Relaxed point defects in Cd2GeSiAs4 (I-4)

Each is one defect in a periodic cell, named by the atoms that it adds and removes. Nearby atoms may have rearranged, and its site needn't be the most stable one. Unless it was free, the lattice is the bulk crystal's, which may come from another functional.

Sb in place of one Si atom (As24Cd12Ge6SbSi5, charge +1), loosely relaxed in HSE06:
48
Lattice="2.9755 -8.9266 -5.5558 2.9755 8.9266 -5.5558 8.9266 -2.9755 5.5558" pbc="T T T"
Cd 5.956 0.005 -11.099
Cd 5.942 -2.964 -8.311
Si 8.925 -0.01 -8.337
Cd 5.926 2.998 -8.333
As 4.44 -4.671 -6.97
As 7.496 -1.314 -6.984
As 4.436 1.262 -7.005
Ge 5.931 -0.058 -5.624
Ge 5.902 -5.948 -5.512
Cd 2.982 -2.978 -5.549
Cd 8.889 -2.932 -5.452
As 7.338 1.424 -4.296
As 4.557 4.508 -4.291
As 4.648 -7.477 -4.095
As 7.21 -4.443 -4.106
As 13.201 -4.427 -4.117
As 4.673 -1.511 -4.132
As 10.657 -1.509 -4.119
Cd 8.94 -5.941 -2.768
Si 5.942 -2.968 -2.781
Si 11.9 -2.994 -2.785
Cd 2.934 -0.004 -2.826
Cd 8.936 -0.038 -2.768
Sb 5.957 2.967 -2.777
As 1.423 -1.673 -1.451
As 10.432 1.697 -1.454
As 10.472 -10.202 -1.413
As 7.422 -7.666 -1.443
As 10.458 -4.26 -1.413
As 4.485 -4.243 -1.437
As 7.402 -1.699 -1.418
As 4.408 1.566 -1.269
As 7.504 4.369 -1.262
Cd 6.011 -5.906 -0.08
Ge 2.974 -2.93 -0.068
Cd 11.851 -0.058 -0.087
Ge 8.936 -8.931 -0.018
Ge 8.929 -2.981 -0.017
Ge 8.983 2.95 0.038
Cd 6.006 -0.063 0.094
As 10.196 -7.401 1.407
As 7.651 -4.491 1.409
As 4.232 -1.486 1.44
As 10.19 -1.444 1.403
As 7.669 1.465 1.449
Si 8.917 -5.957 2.754
Cd 5.999 -2.952 2.768
Si 8.939 -0.001 2.784

Sb in place of one Si atom (As24Cd12Ge6SbSi5, atomic moments summing to 0.6 μB), relaxed in HSE06:
48
Lattice="2.9755 -8.9266 -5.5558 2.9755 8.9266 -5.5558 8.9266 -2.9755 5.5558" pbc="T T T"
Cd 5.962 -0.003 -11.088
Cd 5.975 -3.003 -8.322
Si 8.921 -0.031 -8.329
Cd 5.877 3.004 -8.273
As 7.521 -1.362 -6.988
As 4.428 1.24 -6.953
As 4.459 -4.684 -6.948
Ge 5.986 -0.075 -5.627
Ge 5.872 -6.003 -5.464
Cd 2.999 -2.97 -5.548
Cd 8.928 -2.966 -5.445
As 4.542 4.562 -4.365
As 7.398 1.388 -4.336
As 7.192 -4.449 -4.107
As 13.23 -4.437 -4.08
As 4.686 -1.495 -4.134
As 10.677 -1.517 -4.101
As 4.597 -7.481 -4.019
Cd 8.943 -5.938 -2.789
Si 5.934 -2.968 -2.783
Si 11.922 -2.999 -2.773
Cd 8.927 -0.053 -2.786
Cd 2.954 0.05 -2.844
Sb 5.928 2.938 -2.792
As 7.441 -7.676 -1.465
As 1.409 -1.617 -1.524
As 10.403 1.716 -1.492
As 10.482 -10.204 -1.412
As 10.458 -4.26 -1.417
As 4.463 -4.215 -1.433
As 7.392 -1.692 -1.416
As 7.528 4.363 -1.261
As 4.362 1.512 -1.178
Cd 6.006 -5.914 -0.118
Ge 2.925 -2.878 -0.106
Cd 11.839 0.001 -0.113
Ge 8.941 -8.934 -0.018
Ge 8.932 -2.965 -0.026
Ge 9.001 2.98 0.042
Cd 5.996 -0.075 0.139
As 10.194 -7.391 1.403
As 7.64 -4.481 1.377
As 10.191 -1.412 1.382
As 7.691 1.473 1.445
As 4.214 -1.509 1.45
Si 8.9 -5.94 2.734
Cd 5.996 -2.965 2.786
Si 8.946 0.01 2.794

Sb in place of one Si atom (As24Cd12Ge6SbSi5, charge -1), loosely relaxed in HSE06:
48
Lattice="2.9755 -8.9266 -5.5558 2.9755 8.9266 -5.5558 8.9266 -2.9755 5.5558" pbc="T T T"
Cd 5.971 -0.059 -10.981
Cd 6.042 -3.282 -8.294
Si 8.887 -0.082 -8.286
Cd 5.75 3.082 -8.082
As 7.473 -1.462 -7.014
As 4.357 1.192 -6.906
As 4.311 -4.636 -6.835
Ge 6.032 -0.072 -5.652
Ge 11.939 -0.057 -5.564
Ge 5.933 5.956 -5.56
Cd 8.868 -3.147 -5.539
Cd 2.946 -2.818 -5.494
Ge 5.591 -6.05 -5.28
As 7.702 1.425 -4.766
As 10.66 -1.631 -4.18
As 4.776 4.298 -4.24
As 7.035 -4.434 -4.088
As 4.659 -1.345 -4.067
As 13.257 -4.581 -4.036
As 4.421 -7.516 -3.751
Cd 8.965 -5.838 -2.92
Cd 8.949 -0.033 -2.947
Sb 6.235 2.555 -2.925
Si 11.938 -3.052 -2.801
Si 5.919 -2.854 -2.777
Cd 3.007 0.172 -2.559
As 7.611 -7.782 -1.633
As 10.433 1.68 -1.497
As 10.524 -10.249 -1.365
As 4.508 -4.167 -1.43
As 10.389 -4.19 -1.424
As 1.444 -1.671 -1.427
As 7.348 -1.528 -1.42
As 7.528 4.28 -1.417
As 4.255 1.978 -1.147
Cd 6.328 -5.816 -0.455
Ge 8.903 -2.831 -0.019
Cd 11.839 0.001 -0.012
Cd 5.758 0.137 -0.047
Ge 8.983 2.955 -0.004
As 10.19 -7.376 1.415
As 7.658 -4.431 1.361
As 4.222 -1.461 1.423
As 7.628 1.455 1.372
As 10.199 -1.402 1.496
Si 8.91 -5.918 2.749
Cd 5.991 -2.913 2.77
Si 8.889 0.054 2.822

Na in place of one Cd atom (As24Cd11Ge6NaSi6, charge +1), relaxed in r2SCAN+rVV10:
48
Lattice="2.9637 -8.8912 -5.5304 2.9637 8.8912 -5.5304 8.8912 -2.9637 5.5304" pbc="T T T"
Cd 5.982 0.072 -10.873
Si 8.845 -0.078 -8.372
Cd 5.934 -3.015 -8.256
As 4.566 1.313 -7.073
As 4.428 -4.707 -6.88
As 7.482 -1.347 -6.937
Cd 8.645 2.957 -5.724
Cd 3.113 -2.842 -5.606
Ge 5.974 0.004 -5.579
Ge 11.7 0.047 -5.586
Ge 5.974 -5.994 -5.489
Cd 8.983 -2.996 -5.542
Cd 3.116 2.779 -5.472
Ge 5.981 5.866 -5.534
As 7.25 -4.396 -4.143
As 13.163 -4.427 -4.069
As 4.718 -1.475 -4.095
As 10.599 -1.507 -4.076
As 7.248 1.48 -4.097
As 4.68 4.386 -4.084
As 4.665 -7.348 -3.957
Na 2.54 -5.641 -3.366
Cd 8.85 -5.933 -2.755
Si 5.952 -2.992 -2.765
Si 5.952 2.918 -2.771
Si 11.923 -2.94 -2.741
Cd 2.986 -0.032 -2.748
Cd 8.919 -0.007 -2.724
Cd 8.759 6.044 -2.555
Si 11.84 2.967 -2.403
As 4.321 -4.266 -1.646
As 7.255 -7.627 -1.503
As 10.438 -4.234 -1.48
As 7.399 -1.73 -1.39
As 4.509 1.658 -1.41
As 7.45 4.14 -1.399
As 10.445 -10.138 -1.312
As 1.483 -1.611 -1.258
As 10.433 1.562 -1.221
Ge 8.963 -2.984 -0.02
Cd 5.977 -0.007 -0.013
Ge 8.917 2.913 0.105
As 9.618 -6.712 1.015
As 7.858 -4.91 1.174
As 4.28 -1.463 1.372
As 10.172 -1.487 1.47
As 7.589 1.427 1.481
Si 8.894 -0.012 2.791

Na in place of one Cd atom (As24Cd11Ge6NaSi6, atomic moments summing to 0.5 μB), relaxed in r2SCAN+rVV10:
48
Lattice="2.9637 -8.8912 -5.5304 2.9637 8.8912 -5.5304 8.8912 -2.9637 5.5304" pbc="T T T"
Cd 5.966 0.036 -10.939
Cd 5.937 -2.997 -8.324
As 7.45 -1.309 -6.979
As 4.433 1.25 -7.02
As 4.453 -4.688 -6.931
Ge 5.942 0.011 -5.58
Ge 5.984 -5.974 -5.526
Cd 8.913 -2.95 -5.547
Cd 3.077 -2.94 -5.54
Ge 11.809 0.007 -5.518
Cd 3.029 2.888 -5.542
As 7.237 1.523 -4.153
As 4.729 -7.421 -4.051
As 7.245 -4.403 -4.129
As 13.118 -4.426 -4.092
As 4.707 -1.485 -4.11
As 10.573 -1.531 -4.081
As 4.678 4.399 -4.145
Na 2.806 -5.848 -3.028
Si 5.946 -8.948 -2.813
Cd 8.839 -5.975 -2.757
Si 5.968 -2.961 -2.756
Cd 2.981 -0.009 -2.765
Cd 8.918 0.039 -2.78
Si 5.953 2.95 -2.793
Si 11.831 -3.013 -2.714
Si 11.793 3.032 -2.673
Cd 8.894 5.946 -2.695
As 4.429 -4.224 -1.546
As 7.313 -7.64 -1.413
As 10.366 -4.305 -1.398
As 7.432 -1.675 -1.429
As 1.449 -1.637 -1.364
As 4.525 1.669 -1.436
As 10.419 1.662 -1.353
As 7.389 4.214 -1.403
As 10.436 -10.161 -1.348
Cd 5.861 -5.865 -0.083
Ge 3.011 -2.97 -0.027
Ge 8.9 -2.968 0.025
Cd 5.957 -0.02 -0.012
Ge 8.885 2.939 0.031
As 9.976 -7.115 1.255
As 7.561 -4.468 1.41
As 4.299 -1.483 1.409
As 10.185 -1.45 1.434
As 7.602 1.428 1.447
Si 8.897 -0.013 2.783

Na in place of one Cd atom (As48Cd23Ge12NaSi12, charge -1), relaxed in r2SCAN+rVV10:
96
Lattice="8.8912 8.8912 5.5304 8.8912 -8.8912 -5.5304 -5.9274 5.9274 -11.0609" pbc="T T T"
Cd 2.98 -2.924 -16.52
As 4.722 -1.529 -15.14
Na 2.96 0 -13.826
As 4.497 -4.247 -12.481
As -1.448 1.702 -12.479
As 4.499 1.761 -12.515
Cd 5.928 -5.925 -11.058
Cd 0.03 -0.027 -11.125
Cd 5.883 0.026 -11.116
Ge -2.965 2.966 -11.069
Ge 2.983 2.987 -11.096
Ge 8.895 2.969 -11.055
Cd -0.003 5.922 -11.062
Cd 5.934 5.922 -11.044
As 4.228 -1.46 -9.678
As 1.704 1.438 -9.696
As 7.6 1.428 -9.671
As 7.607 -4.472 -9.634
As -1.644 4.427 -9.642
As 4.216 4.498 -9.646
As 10.15 4.483 -9.634
As 1.673 7.386 -9.645
As 7.605 7.372 -9.633
Cd 5.911 -2.946 -8.297
Si 2.959 -0.009 -8.324
Si 8.877 0.002 -8.291
Cd 0.042 2.924 -8.309
Cd 5.888 2.937 -8.336
Cd 11.853 2.976 -8.296
Si -2.92 5.891 -8.322
Si 2.957 5.946 -8.29
Si 8.848 5.893 -8.26
Cd -0.018 8.892 -8.284
Cd 5.932 8.901 -8.288
As 1.511 -1.275 -6.961
As 4.392 1.272 -6.965
As 10.341 1.278 -6.956
As 7.381 4.598 -6.957
As 10.323 7.135 -6.982
As 7.452 -7.175 -6.898
As 7.449 -1.29 -6.926
As 1.519 4.65 -6.945
As -1.52 7.193 -6.941
As 4.404 7.217 -6.94
As 1.517 10.577 -6.941
Ge 11.824 5.903 -5.553
Ge 5.902 -5.889 -5.51
Cd 8.859 -3 -5.464
Ge 0.001 0.004 -5.535
Ge 5.909 0.004 -5.541
Ge 11.856 0.002 -5.534
Cd 2.964 2.962 -5.529
Cd 8.887 2.962 -5.541
Ge -0.003 5.926 -5.528
Ge 5.914 5.92 -5.534
Cd 2.954 8.891 -5.516
As 7.125 -4.389 -4.073
As 4.581 -1.453 -4.114
As 10.593 -1.516 -4.122
As 1.254 1.54 -4.111
As 7.199 1.515 -4.129
As 13.132 1.516 -4.113
As 4.642 4.414 -4.105
As 10.572 4.391 -4.117
As 1.27 7.438 -4.101
As 7.204 7.456 -4.145
As 4.647 10.346 -4.118
Si 5.873 -2.913 -2.799
Cd 8.894 -0.005 -2.778
Cd 14.864 0.049 -2.752
Si 5.937 2.965 -2.769
Si 11.839 2.951 -2.762
Cd 8.886 5.934 -2.792
Si 5.93 8.893 -2.776
Si 11.898 -2.912 -2.732
Cd 2.922 0.044 -2.732
Si -0.006 2.987 -2.737
Cd 2.953 5.924 -2.737
As 7.358 -1.672 -1.44
As 13.361 -1.632 -1.417
As 4.497 1.699 -1.413
As 10.403 1.67 -1.405
As 1.452 4.245 -1.38
As 13.283 4.239 -1.434
As 7.382 4.251 -1.427
As 4.491 7.617 -1.415
As 7.376 10.17 -1.421
Ge 2.982 2.944 0.023
Ge 8.888 2.967 -0.002
Cd 5.93 5.925 0.008
Cd 11.85 5.929 -0.01
As 4.244 4.499 1.427
As 10.163 4.486 1.416
As 7.615 7.382 1.415
Si 8.892 5.936 2.776
As 10.314 7.225 4.14

One Ge vacancy (As32Cd16Ge7Si8), relaxed in r2SCAN+rVV10:
63
Lattice="-11.8549 0 0 0 -11.8549 0 17.7823 17.7823 11.0609" pbc="T T T"
Cd -11.836 -11.848 -0.001
Ge -2.98 -8.85 0.013
Ge -3.003 -2.894 0.001
Cd -5.947 -11.731 0.058
As 1.774 -4.528 1.349
As -7.585 -7.396 1.413
As -1.664 -7.351 1.413
As -4.244 -4.466 1.41
As -7.591 -1.408 1.423
As -1.684 -1.431 1.409
As 1.686 1.466 1.408
As -4.264 1.533 1.512
Cd -0.018 -3.067 2.627
Si 2.964 -6.008 2.801
Si -2.983 -5.931 2.765
Cd -5.937 -2.962 2.762
Si -2.961 0.011 2.769
Si 2.94 0.008 2.796
Cd 0.022 2.997 2.791
Cd -6.072 2.928 2.94
As 1.437 -1.359 3.995
As 4.404 -4.666 4.099
As -1.529 -4.637 4.093
As -4.466 -1.225 4.109
As -1.46 1.236 4.127
As -4.415 4.624 4.139
As 1.565 4.557 4.26
As 4.146 1.361 4.367
Cd 2.914 -2.968 5.469
Cd 8.835 -2.961 5.496
As 0.198 0.075 5.544
Ge 5.884 0.069 5.539
Cd -2.898 2.961 5.548
Ge -0.006 5.936 5.504
Ge 5.883 5.891 5.535
Cd 2.351 2.633 6.185
As 10.625 10.357 6.825
As 4.567 4.3 6.863
As 1.306 7.421 6.94
As 4.67 10.29 6.873
As 7.225 1.523 6.958
As 10.66 4.405 6.952
As 7.195 7.401 6.951
Si 12.219 3.036 8.124
Si 11.877 8.915 8.226
Si 5.941 3.006 8.259
Cd 3.048 5.919 8.297
Cd 8.935 5.902 8.284
Si 5.95 8.894 8.293
Cd 9.005 11.894 8.252
Cd 3.163 11.744 8.421
As 10.605 13.615 9.468
As 7.399 4.239 9.65
As 10.412 7.661 9.599
As 7.416 10.22 9.589
As 13.264 10.226 9.633
As 4.463 13.622 9.636
As 13.301 4.391 9.722
As 4.489 7.644 9.666
Ge 8.889 8.911 11.04
Cd 5.932 11.873 11.017
Ge 9.012 14.815 10.983
Cd 11.808 11.917 11.06

Ag in place of one Cd atom (AgAs24Cd11Ge6Si6, charge -3), relaxed in r2SCAN+rVV10:
48
Lattice="2.9637 -8.8912 -5.5304 2.9637 8.8912 -5.5304 8.8912 -2.9637 5.5304" pbc="T T T"
Cd 5.998 2.704 -8.28
Cd 6.008 -2.8 -8.236
As 7.565 -1.013 -7.112
As 4.421 -4.533 -6.93
As 4.355 1.219 -6.865
Cd 8.823 -2.855 -5.792
Ge 5.951 5.835 -5.576
Ge 5.958 -5.824 -5.515
Ge 5.636 -0.467 -5.478
Cd 8.839 2.694 -5.492
Ag 2.926 -8.735 -5.427
Cd 3.039 -2.936 -5.291
As 4.809 -7.5 -4.219
As 10.534 -1.539 -4.222
As 6.98 1.334 -4.207
As 13.151 -4.318 -4.124
As 7.203 -4.234 -4.149
As 4.627 4.42 -4.086
As 4.328 -1.456 -3.53
Si 6.191 -8.981 -3.003
Cd 8.848 0.021 -2.923
Cd 8.889 -5.77 -2.776
Si 11.816 -2.924 -2.771
Si 5.919 2.908 -2.84
Si 5.813 -2.997 -2.669
Si 11.86 2.855 -2.737
Cd 2.558 0.088 -2.272
As 7.471 -7.61 -1.529
As 7.488 -1.785 -1.493
As 7.36 4.241 -1.49
As 10.458 -10.185 -1.43
As 4.498 -4.432 -1.367
As 10.318 1.626 -1.431
As 4.456 1.749 -1.401
As 10.487 -4.263 -1.33
As 1.196 -1.824 -1.138
Cd 6.113 0.051 -0.24
Ge 8.922 -8.903 -0.056
Ge 8.906 -3.02 0.045
Cd 11.842 0.003 -0.004
Ge 8.902 3.042 -0.012
As 4.471 -1.487 1.118
As 7.605 -4.621 1.398
As 7.58 1.533 1.391
As 10.209 -7.495 1.48
As 10.142 -1.415 1.48
Cd 5.98 -2.97 2.695
Si 8.856 0.088 2.774

One Cd vacancy (As32Cd15Ge8Si8), relaxed in r2SCAN+rVV10:
63
Lattice="-11.8549 0 0 0 -11.8549 0 17.7823 17.7823 11.0609" pbc="T T T"
Cd -5.92 -5.925 0.001
Cd -5.935 -0.002 0.001
Ge -8.937 -8.941 0.053
Ge -2.918 -8.841 0.053
Cd -0.085 -6.048 0.15
Cd 0.085 0.12 0.15
As -7.61 -7.379 1.399
As -4.225 -4.487 1.418
As 1.677 -4.495 1.404
As -7.63 -1.441 1.418
As -1.677 -1.433 1.404
As -4.245 1.452 1.399
As -1.568 -7.593 1.689
As 1.568 1.666 1.689
Si -2.92 -5.963 2.75
Si 2.92 0.036 2.75
Si 2.927 -5.971 2.783
Cd -5.927 -2.964 2.768
Cd 0 -2.964 2.763
Si -2.927 0.044 2.783
Cd -5.927 2.964 2.77
As -1.299 1.395 3.847
As 1.299 4.532 3.847
As 4.403 -4.666 4.117
As -1.512 -4.645 4.134
As -4.403 -1.261 4.117
As 1.512 -1.282 4.134
As 4.396 1.286 4.129
As -4.396 4.641 4.129
Cd -2.843 2.881 5.384
Cd 2.843 3.046 5.384
Cd 8.89 -2.956 5.534
Ge -0.05 0.044 5.48
Ge 5.933 0.019 5.541
Ge 0.05 5.883 5.48
Ge 5.921 5.908 5.541
Cd 2.965 8.884 5.534
As 1.283 1.53 6.906
As 7.257 1.552 6.913
As 4.598 4.375 6.913
As 10.572 4.397 6.906
As 1.287 7.427 6.946
As 7.205 7.44 6.946
As 4.65 10.342 6.946
As 10.568 10.355 6.946
Si 5.927 2.964 8.297
Si 11.855 2.964 8.279
Cd 2.989 5.932 8.316
Cd 8.895 5.903 8.279
Si 5.927 8.891 8.314
Si 11.855 8.891 8.298
Cd 2.96 11.88 8.279
Cd 8.866 11.851 8.316
As 13.305 4.242 9.648
As 10.405 13.54 9.648
As 7.339 4.292 9.682
As 4.496 7.608 9.689
As 10.39 7.604 9.651
As 7.359 10.174 9.689
As 13.319 10.178 9.651
As 4.515 13.49 9.682
Ge 8.873 14.824 11.053
Ge 14.837 14.813 11.053

Sb in place of one Si atom (As24Cd12Ge6SbSi5, charge -1), relaxed in r2SCAN+rVV10:
48
Lattice="2.9637 -8.8912 -5.5304 2.9637 8.8912 -5.5304 8.8912 -2.9637 5.5304" pbc="T T T"
Cd 5.954 -0.073 -10.921
Cd 6.027 -3.318 -8.268
Si 8.856 -0.093 -8.251
Cd 5.721 3.079 -8.033
As 7.447 -1.495 -7.006
As 4.335 1.186 -6.877
As 4.275 -4.606 -6.798
Ge 6.017 -0.092 -5.649
Cd 8.828 -3.165 -5.523
Ge 11.902 -0.066 -5.539
Ge 5.925 5.921 -5.528
Ge 5.554 -6.023 -5.251
As 7.711 1.402 -4.8
As 10.624 -1.66 -4.189
As 4.763 4.252 -4.239
As 7.008 -4.413 -4.06
As 4.632 -1.331 -4.053
As 13.226 -4.584 -4.007
As 4.397 -7.494 -3.723
Cd 8.935 -0.052 -2.971
Cd 8.943 -5.818 -2.932
Sb 6.25 2.499 -2.918
Si 11.898 -3.057 -2.793
Si 5.894 -2.831 -2.765
Cd 2.997 0.155 -2.533
As 7.608 -7.766 -1.649
As 10.394 1.663 -1.519
As 10.496 -10.23 -1.353
As 4.503 -4.159 -1.425
As 10.338 -4.184 -1.431
As 1.443 -1.678 -1.41
As 7.342 -1.516 -1.426
As 7.525 4.267 -1.413
As 4.235 1.966 -1.143
Cd 6.35 -5.786 -0.496
Cd 5.736 0.123 -0.079
Ge 8.884 -2.814 -0.013
Cd 11.781 0.005 -0.026
Ge 8.965 2.93 -0.006
Cd 11.822 -5.753 0.057
As 7.621 -4.415 1.345
As 7.592 1.428 1.341
As 10.17 -7.346 1.399
As 4.223 -1.45 1.408
As 10.18 -1.393 1.499
Si 8.884 -5.893 2.721
Cd 5.977 -2.896 2.745
Si 8.851 0.05 2.808

Sb in place of one Si atom (As48Cd24Ge12SbSi11, charge +1), relaxed in r2SCAN+rVV10:
96
Lattice="8.8912 8.8912 5.5304 8.8912 -8.8912 -5.5304 -5.9274 5.9274 -11.0609" pbc="T T T"
As 4.648 -1.522 -15.19
Cd 2.97 -0.001 -13.855
As 4.494 -4.295 -12.52
As -1.463 1.691 -12.504
As 4.473 1.692 -12.507
Cd 5.998 0.044 -11.16
Ge 2.979 3.015 -11.122
Ge 8.884 2.957 -11.07
Cd -0.008 5.921 -11.058
Cd 5.923 5.911 -11.048
As 4.383 -1.565 -9.815
As 1.547 1.549 -9.815
As 7.625 -4.509 -9.657
As 7.616 1.438 -9.652
As -1.704 4.477 -9.666
As 10.159 4.469 -9.658
As 1.686 7.356 -9.654
As 7.61 7.369 -9.651
As 4.235 4.462 -9.637
Cd 5.968 -3.019 -8.269
Sb 2.962 -0.009 -8.297
Si 8.892 -0.007 -8.295
Cd 11.843 2.932 -8.337
Cd -0.034 3.008 -8.269
Cd 5.979 2.996 -8.323
Si -2.97 5.921 -8.314
Si 2.965 5.921 -8.294
Si 8.894 5.924 -8.311
Cd 0.014 8.888 -8.313
Cd 5.916 8.867 -8.298
As 10.338 1.274 -6.955
As -1.494 7.178 -6.984
As 10.364 7.188 -6.981
As 7.443 -7.211 -6.934
As 7.442 -1.286 -6.95
As 1.522 4.644 -6.938
As 7.468 4.656 -6.936
As 4.408 7.19 -6.943
As 1.513 10.56 -6.931
As 4.519 1.413 -6.791
Ge 11.851 5.854 -5.595
Cd 8.828 8.821 -5.624
Cd 8.89 -2.975 -5.533
Ge 5.989 -0.015 -5.48
Ge 11.854 0.003 -5.536
Cd 8.906 2.958 -5.534
Ge -0.003 5.916 -5.532
Ge 5.923 5.912 -5.534
Cd 2.958 8.871 -5.529
Ge 5.92 11.84 -5.537
Cd 2.961 14.807 -5.529
Cd 2.907 3.017 -5.432
As 7.198 -4.414 -4.121
As 4.66 -1.505 -4.1
As 10.579 -1.52 -4.135
As 1.261 1.486 -4.086
As 7.235 1.53 -4.091
As 13.128 1.516 -4.118
As 4.659 4.425 -4.082
As 10.579 4.415 -4.11
As 1.267 7.433 -4.116
As 7.195 7.434 -4.122
As 4.656 10.314 -4.133
Si 5.937 -2.967 -2.766
Si 11.86 -2.96 -2.782
Cd 8.934 0.013 -2.767
Si 11.859 2.962 -2.764
Cd 8.837 5.882 -2.792
Si 5.927 8.885 -2.764
Cd 2.962 -0.012 -2.738
Cd 14.788 0.011 -2.731
Si -0.001 2.955 -2.749
Si 5.925 2.954 -2.749
Cd 2.955 5.94 -2.746
As 7.374 -1.651 -1.452
As 13.286 -1.696 -1.41
As 4.478 1.677 -1.409
As 10.429 1.689 -1.398
As 1.45 4.237 -1.417
As 7.363 4.221 -1.399
As 13.306 4.233 -1.414
As 4.486 7.614 -1.407
As 7.386 10.16 -1.427
As 10.298 7.464 -1.252
Ge 8.889 2.947 0.001
Ge 2.963 2.959 -0.004
Ge 14.818 2.955 0.003
Cd 5.915 5.913 0
Cd 5.932 11.834 -0.001
Cd 11.903 5.849 0.091
Ge 8.824 8.886 0.06
As 4.236 4.466 1.414
As 10.137 4.456 1.44
As 7.564 7.358 1.455
Si 8.876 5.92 2.784
As 10.332 7.194 4.118

Sb in place of one Si atom (As48Cd24Ge12SbSi11, atomic moments summing to 0.6 μB), relaxed in r2SCAN+rVV10:
96
Lattice="8.8912 8.8912 5.5304 8.8912 -8.8912 -5.5304 -5.9274 5.9274 -11.0609" pbc="T T T"
As 4.635 -1.523 -15.181
Cd 2.949 -0.008 -13.84
As 4.473 -4.347 -12.585
As -1.468 1.698 -12.519
As 4.443 1.709 -12.508
Cd 6.025 0.049 -11.231
Ge 2.929 3.026 -11.121
Ge 8.854 2.961 -11.054
Cd -0.023 5.905 -11.063
Cd 11.835 5.922 -11.056
Cd 5.895 5.938 -11.017
As 4.485 -1.615 -9.918
As 1.547 1.569 -9.802
As 7.616 -4.519 -9.655
As 7.593 1.432 -9.65
As -1.707 4.451 -9.67
As 10.14 4.474 -9.658
As 1.672 7.34 -9.652
As 4.222 4.46 -9.638
As 7.611 7.381 -9.642
Cd 11.815 2.885 -8.392
Cd 5.958 -3.021 -8.281
Sb 2.965 -0.095 -8.319
Si 8.872 -0.009 -8.286
Cd -0.033 2.992 -8.261
Cd 5.962 2.992 -8.31
Si -2.977 5.897 -8.331
Si 2.945 5.9 -8.286
Si 8.892 5.935 -8.296
Cd 0.023 8.901 -8.33
Cd 5.904 8.855 -8.28
As -1.474 7.152 -7.031
As 10.36 7.18 -6.955
As 7.426 -7.193 -6.916
As 7.42 -1.276 -6.94
As 10.316 1.278 -6.945
As 1.514 4.627 -6.913
As 7.459 4.661 -6.939
As 4.394 7.168 -6.939
As 1.488 10.555 -6.9
As 4.509 1.418 -6.8
Ge 11.907 5.842 -5.622
Cd 8.84 8.854 -5.606
Ge 5.914 -5.906 -5.516
Cd 8.871 -2.957 -5.532
Ge 5.971 0.027 -5.483
Ge 11.858 0.018 -5.536
Cd 8.91 2.996 -5.516
Ge -0.015 5.909 -5.528
Ge 5.916 5.901 -5.52
Cd 2.934 8.837 -5.529
Ge 5.909 11.825 -5.545
Cd 2.908 2.974 -5.429
As 4.652 10.279 -4.156
As 7.198 -4.402 -4.108
As 4.65 -1.496 -4.118
As 10.575 -1.505 -4.142
As 1.23 1.463 -4.078
As 7.237 1.549 -4.088
As 13.124 1.543 -4.116
As 4.642 4.418 -4.068
As 10.59 4.45 -4.113
As 1.248 7.422 -4.098
As 7.203 7.429 -4.129
Si 11.834 -2.955 -2.781
Si 5.924 -2.943 -2.776
Cd 8.942 0.044 -2.782
Si -0.008 2.948 -2.75
Si 11.853 2.991 -2.762
Cd 8.826 5.885 -2.754
Si 5.932 8.876 -2.767
Cd 2.945 -0.032 -2.749
Cd 14.719 0.042 -2.658
Si 5.909 2.946 -2.741
Cd 2.946 5.933 -2.732
As 7.371 -1.62 -1.485
As 13.236 -1.697 -1.378
As 4.454 1.668 -1.41
As 10.428 1.712 -1.396
As 1.429 4.235 -1.405
As 7.342 4.214 -1.388
As 13.283 4.265 -1.392
As 4.482 7.616 -1.409
As 7.377 10.143 -1.41
As 10.206 7.447 -1.174
Ge 8.875 2.946 0.015
Ge 2.948 2.957 0.003
Cd 5.916 5.921 0.011
Cd 5.926 11.845 -0.028
Cd 11.837 5.86 0.115
Ge 8.757 8.84 0.121
As 4.222 4.474 1.416
As 10.108 4.438 1.485
As 7.476 7.364 1.554
Si 8.839 5.915 2.81
As 10.309 7.188 4.129
